Relaxed structures from a DFT study of interstitial He at the I1 stacking fault on (0001) in ZnO (P63mc)

They can include metastable forms and reference structures, such as a clean host or a free molecule. Learned potentials proposed many of the starting structures, and made any amorphous part.

A guest at one site (HeO108Zn108), relaxed in r2SCAN:
217
Lattice="9.7068 -5.6042 0 0 11.2085 0 -1.6178 0.934 23.4646" pbc="T T T"
O 4.853 -2.801 1.97
O 8.09 -2.802 1.97
O 0 0.001 1.972
O 3.235 0.001 1.971
O 6.47 0 1.969
O 1.617 2.802 1.971
O 4.852 2.802 1.969
O 8.088 2.803 1.97
O 0 5.605 1.97
O 3.234 5.605 1.97
O 6.471 5.604 1.97
O 1.617 8.408 1.969
Zn 6.471 -3.736 2.595
Zn 1.618 -0.933 2.6
Zn 4.853 -0.933 2.599
Zn 8.089 -0.934 2.595
Zn 0 1.868 2.6
Zn 3.235 1.868 2.6
Zn 6.47 1.869 2.595
Zn 1.617 4.67 2.599
Zn 4.853 4.67 2.595
Zn 8.089 4.671 2.599
Zn 0 7.473 2.595
Zn 3.235 7.473 2.595
O 6.471 -3.736 4.572
O 1.618 -0.933 4.577
O 4.853 -0.934 4.576
O 8.089 -0.934 4.571
O 0.001 1.868 4.577
O 3.234 1.868 4.577
O 6.47 1.868 4.571
O 1.618 4.671 4.576
O 4.852 4.67 4.571
O 8.089 4.67 4.576
O 0 7.473 4.572
O 3.235 7.473 4.571
Zn 8.088 -2.802 5.201
Zn 0 0 5.206
Zn 3.235 0.001 5.207
Zn 6.473 0.001 5.199
Zn 1.618 2.802 5.206
Zn 4.853 2.802 5.202
Zn 8.088 2.8 5.199
Zn -0.002 5.606 5.199
Zn 3.237 5.606 5.199
Zn 6.469 5.605 5.198
Zn 1.617 8.406 5.202
Zn 4.853 8.404 5.199
O 8.087 -2.801 7.177
O 3.239 -0.002 7.184
O 6.477 0.001 7.175
O 1.618 2.807 7.184
O 4.855 2.803 7.177
O 8.086 2.796 7.175
O -0.004 5.609 7.175
O 3.239 5.609 7.176
O 6.465 5.605 7.175
O 1.617 8.404 7.177
O 4.855 8.401 7.176
O -0.004 11.206 7.184
Zn 6.473 -3.738 7.809
Zn 4.863 -0.939 7.79
Zn 8.091 -0.936 7.809
Zn -0.002 1.869 7.813
Zn 3.237 1.869 7.813
Zn 6.468 1.866 7.809
Zn 1.617 4.681 7.79
Zn 4.85 4.669 7.809
Zn 8.079 4.665 7.789
Zn -0.001 7.475 7.809
Zn 3.235 7.476 7.809
Zn 1.617 10.272 7.813
O 4.896 -0.957 9.771
O 8.1 -0.935 9.786
O -0.003 1.871 9.782
O 3.241 1.871 9.783
O 6.465 1.861 9.787
O 8.048 4.647 9.77
O 1.619 4.719 9.771
O 4.844 4.669 9.787
O -0.003 7.483 9.787
O 3.24 7.483 9.787
O 6.479 7.465 9.786
O 1.618 10.27 9.783
Zn 8.096 -2.805 10.42
Zn 3.307 -0.041 10.389
Zn 6.492 -0.001 10.424
Zn 4.848 2.799 10.421
Zn 8.078 2.787 10.424
Zn 1.619 2.883 10.389
Zn -0.008 5.622 10.425
Zn 3.245 5.623 10.425
Zn 6.452 5.603 10.425
Zn 1.618 8.414 10.42
Zn 4.866 8.391 10.424
Zn -0.07 11.168 10.389
He 1.619 0.934 11.085
O 4.856 -2.802 12.404
O 8.089 -2.8 12.405
O 3.241 -0.001 12.409
O 6.475 0.002 12.404
O 1.619 2.808 12.409
O 4.857 2.805 12.406
O 8.089 2.802 12.404
O 0 5.607 12.405
O 3.238 5.607 12.405
O 6.471 5.606 12.405
O 1.619 8.405 12.405
O -0.002 11.207 12.409
Zn 8.094 -4.671 13.034
Zn 3.237 -1.863 13.033
Zn 6.473 -1.867 13.035
Zn 4.851 0.933 13.033
Zn 8.09 0.936 13.038
Zn 0.004 3.736 13.034
Zn 3.233 3.736 13.034
Zn 6.472 3.738 13.035
Zn 1.619 6.54 13.035
Zn 4.855 6.54 13.038
Zn 0.001 9.346 13.033
Zn 1.619 0.936 13.134
O 8.089 -4.668 15.015
O 3.236 -1.867 15.014
O 6.471 -1.866 15.013
O 4.855 0.936 15.015
O 8.09 0.936 15.014
O 0 3.738 15.015
O 3.238 3.738 15.015
O 6.473 3.738 15.014
O 1.619 6.539 15.013
O 4.854 6.54 15.014
O 0.001 9.341 15.015
O 1.619 0.936 15.074
Zn 4.855 -2.801 15.642
Zn 8.089 -2.8 15.643
Zn 6.473 0.002 15.642
Zn 4.855 2.804 15.642
Zn 8.09 2.803 15.642
Zn 0.001 5.607 15.642
Zn 3.237 5.607 15.642
Zn 6.471 5.606 15.642
Zn 1.619 8.407 15.642
Zn 3.252 -0.008 15.659
Zn 1.619 2.822 15.66
Zn -0.015 11.201 15.66
O 4.854 -2.801 17.619
O 8.089 -2.8 17.621
O 3.24 0 17.632
O 6.472 0.002 17.619
O 1.618 2.808 17.633
O 4.855 2.804 17.62
O 8.09 2.804 17.62
O 0 5.606 17.619
O 3.236 5.606 17.62
O 6.472 5.606 17.62
O 1.618 8.407 17.62
O -0.003 11.208 17.633
Zn 6.471 -1.866 18.248
Zn 1.618 0.936 18.249
Zn 8.09 0.936 18.248
Zn 6.473 3.738 18.248
Zn 1.618 6.539 18.248
Zn 4.854 6.54 18.248
Zn 8.086 -4.666 18.253
Zn 4.858 0.938 18.252
Zn -0.003 3.74 18.252
Zn 3.24 3.74 18.252
Zn 0.001 9.338 18.253
Zn 3.236 9.338 18.252
O 8.088 -4.668 20.229
O 3.236 -1.868 20.228
O 6.471 -1.867 20.225
O 1.618 0.935 20.227
O 4.855 0.936 20.228
O 8.089 0.935 20.225
O -0.001 3.738 20.228
O 3.237 3.738 20.228
O 6.471 3.738 20.225
O 1.618 6.539 20.225
O 4.854 6.54 20.225
O 0 9.341 20.229
Zn 4.854 -2.801 20.854
Zn 8.088 -2.8 20.855
Zn 0 0.002 20.853
Zn 3.236 0.001 20.853
Zn 6.472 0.001 20.854
Zn 1.618 2.804 20.853
Zn 4.854 2.804 20.855
Zn 8.088 2.803 20.854
Zn 0 5.606 20.854
Zn 3.236 5.607 20.854
Zn 6.471 5.605 20.854
Zn 1.618 8.407 20.855
O 4.854 -2.801 22.831
O 8.089 -2.801 22.832
O 0 0.001 22.83
O 3.235 0.001 22.83
O 6.471 0.001 22.831
O 1.617 2.803 22.83
O 4.853 2.803 22.831
O 8.089 2.803 22.831
O 0 5.605 22.83
O 3.235 5.606 22.83
O 6.471 5.605 22.831
O 1.618 8.407 22.831
Zn 3.236 -1.867 23.457
Zn 6.471 -1.867 23.458
Zn -1.618 0.935 23.459
Zn 1.618 0.935 23.458
Zn 4.853 0.935 23.457
Zn 0 3.737 23.459
Zn 3.235 3.737 23.457
Zn 6.471 3.738 23.458
Zn -1.618 6.539 23.458
Zn 1.617 6.539 23.458
Zn 4.853 6.539 23.458
Zn 0 9.342 23.457

A guest at one site (HeO108Zn108), relaxed in r2SCAN:
217
Lattice="9.7068 -5.6042 0 0 11.2085 0 -1.6178 0.934 23.4646" pbc="T T T"
O 4.853 -2.801 1.97
O 8.089 -2.801 1.971
O 0.001 0 1.971
O 3.237 0 1.969
O 6.47 0.002 1.97
O 1.619 2.803 1.97
O 4.855 2.804 1.97
O 8.089 2.802 1.97
O 0.001 5.606 1.969
O 3.237 5.606 1.97
O 6.471 5.605 1.969
O 1.618 8.406 1.97
Zn 6.47 -3.736 2.596
Zn 1.62 -0.934 2.596
Zn 4.854 -0.933 2.599
Zn 8.089 -0.931 2.595
Zn 0.001 1.869 2.596
Zn 3.238 1.868 2.596
Zn 6.472 1.869 2.6
Zn 1.619 4.673 2.595
Zn 4.854 4.671 2.6
Zn 8.088 4.67 2.595
Zn 0 7.473 2.599
Zn 3.236 7.473 2.599
O 1.622 -0.935 4.572
O 4.855 -0.934 4.576
O 8.09 -0.929 4.571
O 0.001 1.869 4.573
O 3.24 1.867 4.572
O 6.472 1.869 4.576
O 1.618 4.675 4.571
O 4.853 4.671 4.576
O 8.086 4.669 4.571
O 0.001 7.474 4.576
O 3.236 7.473 4.576
O 6.468 7.471 4.572
Zn 4.853 -2.801 5.205
Zn 8.085 -2.799 5.19
Zn 3.237 0.001 5.204
Zn 6.472 0.001 5.205
Zn 1.623 2.806 5.19
Zn 4.855 2.803 5.205
Zn 8.089 2.803 5.205
Zn 0.001 5.606 5.204
Zn 3.236 5.606 5.205
Zn 6.471 5.605 5.204
Zn 1.619 8.407 5.205
Zn 0.001 11.204 5.19
O 4.853 -2.801 7.182
O 8.079 -2.795 7.164
O 3.236 0.001 7.182
O 6.471 0.002 7.182
O 1.629 2.809 7.164
O 4.855 2.803 7.182
O 8.089 2.802 7.182
O 0.001 5.605 7.181
O 3.237 5.606 7.182
O 6.472 5.605 7.181
O 1.618 8.406 7.182
O 0.001 11.197 7.164
Zn 6.472 -3.735 7.807
Zn 1.618 -0.933 7.807
Zn 4.855 -0.933 7.811
Zn 8.089 -0.933 7.807
Zn 0 1.869 7.76
Zn 3.236 1.87 7.807
Zn 6.472 1.869 7.811
Zn 1.618 4.671 7.807
Zn 4.854 4.671 7.811
Zn 8.09 4.671 7.807
Zn 0 7.474 7.81
Zn 3.236 7.473 7.811
O 0.001 1.869 9.708
O 1.622 -0.936 9.787
O 4.856 -0.934 9.788
O 8.089 -0.928 9.787
O 3.241 1.868 9.787
O 6.472 1.869 9.787
O 1.619 4.676 9.787
O 4.853 4.671 9.788
O 8.086 4.668 9.787
O 0.001 7.475 9.788
O 3.236 7.474 9.787
O 6.468 7.472 9.787
Zn 4.851 -2.8 10.423
Zn 8.075 -2.792 10.406
Zn 3.239 -0.001 10.418
Zn 6.47 0.004 10.423
Zn 1.633 2.812 10.406
Zn 4.858 2.804 10.423
Zn 8.089 2.8 10.423
Zn 0.001 5.609 10.418
Zn 3.239 5.608 10.423
Zn 6.47 5.604 10.418
Zn 1.62 8.404 10.423
Zn 0.001 11.193 10.406
He 0.001 1.869 11.758
O 8.029 -2.766 12.43
O 3.238 0 12.402
O 6.458 0.014 12.403
O 1.679 2.838 12.43
O 4.872 2.809 12.403
O 8.086 2.785 12.403
O 0.001 5.607 12.402
O 3.25 5.618 12.403
O 6.47 5.604 12.402
O 1.622 8.389 12.403
O 4.836 8.413 12.403
O 0.001 11.139 12.43
Zn 1.634 0.926 13.05
Zn 4.848 0.947 13.037
Zn 8.082 0.923 13.037
Zn 6.486 3.737 13.037
Zn 1.626 6.528 13.037
Zn 4.861 6.552 13.037
Zn 3.222 9.341 13.037
Zn 6.434 -1.845 13.051
Zn 0.001 3.755 13.05
Zn 3.274 3.759 13.051
Zn 8.074 6.53 13.05
Zn 0.001 9.298 13.051
O 8.09 -4.669 15.02
O 3.231 -1.866 15.015
O 6.46 -1.86 15.029
O 1.618 0.935 15.019
O 4.85 0.939 15.015
O 8.088 0.93 15.015
O 0 3.736 15.019
O 3.248 3.744 15.029
O 6.477 3.739 15.015
O 1.62 6.534 15.015
O 4.858 6.543 15.015
O 0 9.328 15.029
Zn 8.082 -2.797 15.64
Zn 3.237 0 15.648
Zn 6.467 0.006 15.65
Zn 1.626 2.807 15.639
Zn 4.861 2.804 15.649
Zn 8.087 2.796 15.65
Zn 0.001 5.606 15.648
Zn 3.241 5.611 15.65
Zn 6.471 5.605 15.648
Zn 1.621 8.401 15.65
Zn 4.847 8.409 15.65
Zn 0.001 11.201 15.639
O 4.852 -2.801 17.626
O 8.089 -2.8 17.619
O 0.001 0 17.618
O 3.236 0.001 17.623
O 6.471 0.003 17.626
O 1.619 2.804 17.618
O 4.856 2.803 17.626
O 8.089 2.801 17.626
O 0.001 5.605 17.623
O 3.237 5.607 17.626
O 6.472 5.605 17.623
O 1.62 8.406 17.626
Zn 8.091 -4.668 18.247
Zn 6.472 -1.867 18.249
Zn 1.617 0.936 18.246
Zn 0.001 3.735 18.247
Zn 3.236 3.737 18.248
Zn 0.001 9.341 18.248
Zn 3.235 -1.866 18.253
Zn 4.853 0.936 18.253
Zn 8.09 0.934 18.254
Zn 6.473 3.738 18.253
Zn 1.618 6.538 18.253
Zn 4.856 6.54 18.253
O 8.09 -4.669 20.224
O 3.236 -1.867 20.229
O 6.472 -1.867 20.226
O 1.618 0.935 20.224
O 4.853 0.935 20.229
O 8.09 0.934 20.229
O 0 3.736 20.224
O 3.236 3.737 20.225
O 6.472 3.738 20.229
O 1.618 6.539 20.229
O 4.855 6.539 20.229
O 0.001 9.341 20.225
Zn 4.854 -2.801 20.855
Zn 8.09 -2.801 20.853
Zn 0.001 0.001 20.853
Zn 3.235 0.002 20.854
Zn 6.471 0 20.855
Zn 1.618 2.803 20.852
Zn 4.854 2.804 20.854
Zn 8.09 2.803 20.854
Zn 0.001 5.603 20.855
Zn 3.236 5.604 20.854
Zn 6.473 5.606 20.855
Zn 1.617 8.407 20.854
O 4.854 -2.801 22.832
O 8.09 -2.801 22.83
O 0.001 0.001 22.83
O 3.236 0.001 22.83
O 6.471 0.001 22.832
O 1.619 2.803 22.829
O 4.854 2.803 22.831
O 8.09 2.803 22.83
O 0.001 5.605 22.831
O 3.236 5.605 22.83
O 6.472 5.605 22.831
O 1.618 8.407 22.831
Zn 3.236 -1.867 23.458
Zn 6.472 -1.867 23.458
Zn -1.617 0.935 23.458
Zn 1.618 0.935 23.457
Zn 4.853 0.935 23.458
Zn 0.001 3.737 23.458
Zn 3.236 3.737 23.458
Zn 6.472 3.737 23.458
Zn -1.617 6.54 23.457
Zn 1.619 6.539 23.458
Zn 4.854 6.539 23.457
Zn 0.001 9.341 23.458

A guest at one site (HeO108Zn108), relaxed in r2SCAN:
217
Lattice="9.7068 -5.6042 0 0 11.2085 0 -1.6178 0.934 23.4646" pbc="T T T"
Zn 6.49 -0.004 -0.001
Zn 9.702 0.018 -0.001
Zn 8.076 2.789 -0.001
Zn 3.241 5.622 -0.001
Zn 6.454 5.6 -0.001
Zn 4.867 8.393 -0.001
He 1.618 0.934 0.88
O 4.863 -2.809 1.973
O 8.09 -2.802 1.972
O 3.272 -0.02 1.981
O 6.482 -0.005 1.973
O 1.618 2.844 1.981
O 4.853 2.802 1.972
O 8.08 2.796 1.973
O -0.001 5.616 1.973
O 3.237 5.616 1.973
O 6.461 5.599 1.973
O 1.618 8.407 1.972
O -0.035 11.188 1.981
Zn 1.618 -0.934 2.6
Zn 4.873 -0.945 2.617
Zn 8.099 -0.936 2.605
Zn 0 1.868 2.6
Zn 3.236 1.868 2.6
Zn 6.465 1.861 2.605
Zn 1.618 4.692 2.617
Zn 4.844 4.668 2.605
Zn 8.071 4.659 2.617
Zn -0.002 7.482 2.605
Zn 3.239 7.482 2.605
Zn 6.478 7.465 2.605
O 6.474 -3.739 4.582
O 1.619 -0.932 4.577
O 4.861 -0.938 4.593
O 8.093 -0.935 4.582
O 0.002 1.867 4.577
O 3.235 1.867 4.577
O 6.469 1.866 4.582
O 1.619 4.679 4.593
O 4.851 4.67 4.582
O 8.083 4.666 4.593
O 0 7.476 4.582
O 3.238 7.476 4.582
Zn 4.858 -2.806 5.215
Zn 8.092 -2.803 5.21
Zn 3.239 -0.001 5.205
Zn 6.477 -0.001 5.215
Zn 1.619 2.805 5.205
Zn 4.852 2.801 5.21
Zn 8.086 2.799 5.215
Zn -0.001 5.609 5.215
Zn 3.238 5.609 5.215
Zn 6.467 5.603 5.215
Zn 1.619 8.409 5.21
Zn -0.002 11.207 5.205
O 4.855 -2.803 7.191
O 8.09 -2.802 7.187
O 0 0 7.184
O 3.236 0 7.184
O 6.473 0 7.191
O 1.618 2.803 7.184
O 4.853 2.802 7.187
O 8.089 2.801 7.191
O 0 5.606 7.191
O 3.237 5.606 7.191
O 6.47 5.604 7.191
O 1.618 8.407 7.187
Zn 6.473 -3.736 7.818
Zn 1.618 -0.932 7.814
Zn 4.853 -0.933 7.815
Zn 8.09 -0.935 7.818
Zn 0.002 1.868 7.813
Zn 3.235 1.868 7.814
Zn 6.47 1.868 7.818
Zn 1.618 4.67 7.815
Zn 4.853 4.669 7.818
Zn 8.09 4.671 7.815
Zn 0.001 7.474 7.818
Zn 3.236 7.474 7.818
O 6.473 -3.736 9.795
O 1.618 -0.933 9.791
O 4.854 -0.934 9.792
O 8.09 -0.934 9.795
O 0.001 1.868 9.791
O 3.236 1.868 9.791
O 6.471 1.868 9.795
O 1.619 4.67 9.792
O 4.854 4.67 9.795
O 8.09 4.671 9.792
O 0.001 7.473 9.795
O 3.236 7.473 9.795
Zn 4.854 -2.801 10.423
Zn 8.091 -2.803 10.423
Zn 0.001 0.001 10.421
Zn 3.236 0.001 10.422
Zn 6.472 0 10.423
Zn 1.618 2.802 10.422
Zn 4.853 2.802 10.423
Zn 8.089 2.803 10.423
Zn 0.001 5.604 10.423
Zn 3.236 5.605 10.423
Zn 6.472 5.604 10.423
Zn 1.618 8.408 10.423
O 4.854 -2.802 12.405
O 8.091 -2.802 12.405
O 0.001 0.001 12.404
O 3.236 0.001 12.404
O 6.472 0 12.405
O 1.618 2.802 12.404
O 4.853 2.802 12.405
O 8.089 2.803 12.405
O 0.001 5.604 12.405
O 3.236 5.605 12.405
O 6.472 5.604 12.405
O 1.618 8.407 12.405
Zn 8.09 -4.67 13.034
Zn 3.236 -1.867 13.033
Zn 6.473 -1.868 13.033
Zn 1.618 0.934 13.034
Zn 4.854 0.934 13.033
Zn 8.09 0.934 13.033
Zn 0.001 3.736 13.035
Zn 3.235 3.736 13.033
Zn 6.471 3.736 13.033
Zn 1.618 6.539 13.033
Zn 4.854 6.538 13.033
Zn 0 9.342 13.033
O 8.09 -4.67 15.012
O 3.236 -1.867 15.011
O 6.473 -1.869 15.01
O 1.618 0.934 15.011
O 4.853 0.933 15.011
O 8.09 0.934 15.01
O 0 3.736 15.012
O 3.234 3.735 15.01
O 6.471 3.737 15.011
O 1.617 6.539 15.011
O 4.854 6.538 15.01
O 0 9.342 15.01
Zn 4.855 -2.802 15.636
Zn 8.09 -2.802 15.641
Zn 0 0.001 15.641
Zn 3.235 0.001 15.64
Zn 6.472 -0.001 15.636
Zn 1.617 2.802 15.641
Zn 4.853 2.802 15.636
Zn 8.09 2.803 15.636
Zn 0 5.604 15.64
Zn 3.236 5.604 15.636
Zn 6.472 5.605 15.64
Zn 1.618 8.407 15.636
O 4.856 -2.802 17.613
O 8.091 -2.803 17.618
O 0.001 0.002 17.619
O 3.235 0.001 17.618
O 6.472 -0.001 17.613
O 1.617 2.802 17.619
O 4.852 2.803 17.613
O 8.091 2.804 17.613
O 0 5.604 17.617
O 3.235 5.603 17.613
O 6.472 5.605 17.618
O 1.617 8.408 17.613
Zn 8.09 -4.67 18.249
Zn 6.473 -1.868 18.245
Zn 1.618 0.935 18.25
Zn 4.856 0.935 18.239
Zn 8.088 0.936 18.239
Zn 0 3.736 18.249
Zn 3.235 3.736 18.245
Zn 6.471 3.734 18.239
Zn 1.62 6.54 18.239
Zn 4.852 6.539 18.239
Zn 0 9.342 18.245
Zn 3.237 9.339 18.239
O 6.473 -1.869 20.222
O 1.621 0.933 20.228
O 4.86 0.934 20.216
O 8.086 0.94 20.216
O 0 3.739 20.228
O 3.234 3.735 20.222
O 6.468 3.731 20.216
O 1.621 6.544 20.216
O 4.847 6.538 20.216
O 8.087 6.537 20.228
O 0 9.342 20.222
O 3.239 9.335 20.216
Zn 4.857 -2.805 20.85
Zn 3.246 -0.005 20.832
Zn 6.475 -0.001 20.85
Zn 4.851 2.8 20.85
Zn 8.088 2.806 20.85
Zn 0 5.615 20.832
Zn 3.232 5.603 20.85
Zn 6.462 5.599 20.832
Zn 1.619 8.41 20.85
Zn 8.09 -2.802 20.861
Zn 0 0.001 20.861
Zn 1.618 2.802 20.861
O 8.094 -2.805 22.835
O 0 0.006 22.836
O 3.274 -0.022 22.811
O 6.484 -0.002 22.827
O 1.613 2.8 22.835
O 4.845 2.793 22.827
O 8.086 2.814 22.827
O 0 5.648 22.811
O 3.224 5.602 22.827
O 6.434 5.582 22.811
O 1.622 8.418 22.827
O 4.862 8.397 22.827
Zn 1.681 0.898 23.433
Zn 0 3.809 23.433
Zn 8.026 6.502 23.433
Zn 6.479 -1.872 23.457
Zn 3.229 3.732 23.457
Zn 0.001 9.349 23.458

A guest at one site (HeO108Zn108), relaxed in r2SCAN:
217
Lattice="9.7068 -5.6042 0 0 11.2085 0 -1.6178 0.934 23.4646" pbc="T T T"
Zn 8.07 -2.791 0.01
Zn 6.465 0.007 -0.002
Zn 9.704 -0.009 -0.002
Zn 4.873 2.813 0.01
Zn 8.099 2.805 -0.002
Zn 3.238 5.595 -0.002
Zn 6.478 5.612 -0.002
Zn 1.618 8.385 0.009
Zn 4.844 8.409 -0.002
O 8.081 -2.798 1.985
O 0.001 0.001 1.97
O 3.234 0.001 1.97
O 6.468 0.003 1.975
O 1.617 2.8 1.97
O 4.86 2.806 1.986
O 8.092 2.803 1.975
O -0.001 5.601 1.975
O 3.236 5.601 1.975
O 6.473 5.607 1.975
O 1.617 8.398 1.985
O 4.849 8.407 1.975
Zn 4.851 -0.933 2.603
Zn 8.085 -0.93 2.608
Zn -0.003 1.87 2.598
Zn 3.238 1.87 2.598
Zn 6.476 1.869 2.608
Zn 1.617 4.668 2.603
Zn 4.857 4.674 2.608
Zn 8.091 4.672 2.603
Zn -0.002 7.468 2.608
Zn 3.237 7.468 2.608
Zn 6.466 7.473 2.608
Zn 1.618 10.272 2.598
O 6.47 -3.736 4.584
O 1.618 -0.934 4.577
O 4.853 -0.933 4.58
O 8.088 -0.933 4.584
O 0 1.868 4.577
O 3.236 1.868 4.577
O 6.473 1.868 4.584
O 1.618 4.67 4.58
O 4.854 4.672 4.585
O 8.09 4.671 4.58
O -0.001 7.471 4.584
O 3.236 7.471 4.584
Zn 4.853 -2.801 5.211
Zn 8.09 -2.802 5.208
Zn 0.001 0.001 5.207
Zn 3.234 0.001 5.207
Zn 6.47 0 5.211
Zn 1.618 2.801 5.207
Zn 4.853 2.802 5.208
Zn 8.09 2.804 5.211
Zn 0.001 5.603 5.212
Zn 3.235 5.603 5.212
Zn 6.473 5.604 5.211
Zn 1.618 8.407 5.208
O 4.853 -2.801 7.188
O 8.089 -2.802 7.186
O 0 0.001 7.184
O 3.235 0.001 7.185
O 6.47 0 7.188
O 1.617 2.802 7.184
O 4.853 2.802 7.186
O 8.089 2.803 7.188
O 0 5.604 7.188
O 3.235 5.604 7.188
O 6.472 5.605 7.188
O 1.618 8.407 7.186
Zn 6.471 -3.735 7.814
Zn 1.617 -0.934 7.813
Zn 4.852 -0.933 7.815
Zn 8.088 -0.934 7.815
Zn 0 1.868 7.814
Zn 3.235 1.868 7.813
Zn 6.471 1.869 7.815
Zn 1.618 4.669 7.815
Zn 4.854 4.67 7.814
Zn 8.09 4.671 7.815
Zn 0 7.472 7.814
Zn 3.235 7.472 7.815
O 6.471 -3.735 9.792
O 1.617 -0.934 9.791
O 4.852 -0.933 9.792
O 8.089 -0.934 9.792
O 0 1.868 9.791
O 3.235 1.869 9.791
O 6.471 1.869 9.792
O 1.618 4.67 9.792
O 4.854 4.671 9.791
O 8.09 4.671 9.792
O 0 7.472 9.791
O 3.235 7.473 9.792
Zn 4.853 -2.801 10.42
Zn 8.089 -2.802 10.422
Zn 0 0.001 10.422
Zn 3.235 0.001 10.42
Zn 6.471 0 10.42
Zn 1.618 2.802 10.422
Zn 4.853 2.803 10.42
Zn 8.089 2.802 10.42
Zn 0 5.604 10.42
Zn 3.236 5.604 10.42
Zn 6.472 5.605 10.42
Zn 1.617 8.407 10.42
O 4.854 -2.801 12.403
O 8.089 -2.802 12.404
O 0 0.001 12.404
O 3.234 0.001 12.402
O 6.471 0 12.403
O 1.617 2.802 12.404
O 4.853 2.803 12.403
O 8.09 2.802 12.403
O 0 5.603 12.402
O 3.236 5.604 12.403
O 6.473 5.605 12.402
O 1.617 8.407 12.403
Zn 8.089 -4.67 13.034
Zn 3.235 -1.867 13.029
Zn 6.472 -1.868 13.033
Zn 1.617 0.935 13.034
Zn 4.852 0.934 13.029
Zn 8.089 0.934 13.029
Zn 0 3.736 13.034
Zn 3.235 3.736 13.033
Zn 6.471 3.737 13.029
Zn 1.617 6.538 13.029
Zn 4.854 6.538 13.029
Zn 0 9.341 13.033
O 8.09 -4.669 15.012
O 3.235 -1.866 15.006
O 6.472 -1.868 15.011
O 1.616 0.935 15.012
O 4.851 0.934 15.006
O 8.09 0.933 15.006
O 0 3.735 15.012
O 3.235 3.736 15.011
O 6.472 3.738 15.006
O 1.617 6.537 15.006
O 4.855 6.538 15.006
O 0 9.342 15.011
Zn 8.089 -2.802 15.642
Zn 0 0.001 15.642
Zn 3.235 0.001 15.638
Zn 6.47 0.002 15.632
Zn 1.617 2.802 15.642
Zn 4.855 2.802 15.632
Zn 8.087 2.801 15.632
Zn 0 5.603 15.638
Zn 3.236 5.607 15.632
Zn 6.472 5.605 15.638
Zn 1.619 8.405 15.632
Zn 4.851 8.406 15.632
O 8.086 -2.8 17.621
O 3.234 0.001 17.615
O 6.468 0.006 17.609
O 1.62 2.804 17.621
O 4.86 2.803 17.609
O 8.086 2.797 17.609
O 0 5.603 17.615
O 3.239 5.61 17.609
O 6.473 5.606 17.615
O 1.621 8.401 17.609
O 4.847 8.407 17.609
O 0 11.206 17.621
Zn 3.232 -1.867 18.242
Zn 6.461 -1.862 18.225
Zn 4.851 0.937 18.242
Zn 8.088 0.931 18.242
Zn 3.245 3.742 18.225
Zn 6.475 3.738 18.242
Zn 1.619 6.535 18.242
Zn 4.856 6.541 18.242
Zn 0 9.33 18.224
Zn 8.089 -4.669 18.254
Zn 1.617 0.935 18.254
Zn 0 3.736 18.254
O 8.094 -4.667 20.228
O 6.433 -1.846 20.204
O 1.613 0.937 20.228
O 4.845 0.944 20.22
O 8.085 0.922 20.22
O 0 3.731 20.228
O 6.484 3.739 20.22
O 3.274 3.758 20.204
O 1.622 6.526 20.22
O 4.862 6.548 20.22
O 0 9.297 20.203
O 3.223 9.343 20.22
Zn 8.026 -2.765 20.826
Zn 1.681 2.839 20.826
Zn 0 11.136 20.826
Zn 3.229 0.004 20.85
Zn 6.458 0.014 20.856
Zn 4.872 2.807 20.856
Zn 8.084 2.784 20.856
Zn 0 5.596 20.85
Zn 3.249 5.618 20.856
Zn 6.479 5.609 20.85
Zn 1.623 8.389 20.856
Zn 4.835 8.411 20.856
He 0 1.868 21.739
O 4.843 -2.797 22.83
O 8.053 -2.781 22.838
O 3.235 0.001 22.829
O 6.462 0.007 22.831
O 1.654 2.823 22.838
O 4.864 2.807 22.83
O 8.088 2.791 22.83
O 0 5.603 22.829
O 3.245 5.611 22.831
O 6.472 5.605 22.829
O 1.619 8.395 22.83
O 0 11.167 22.838
Zn -1.618 0.934 23.458
Zn 1.618 0.934 23.458
Zn 0 3.736 23.457
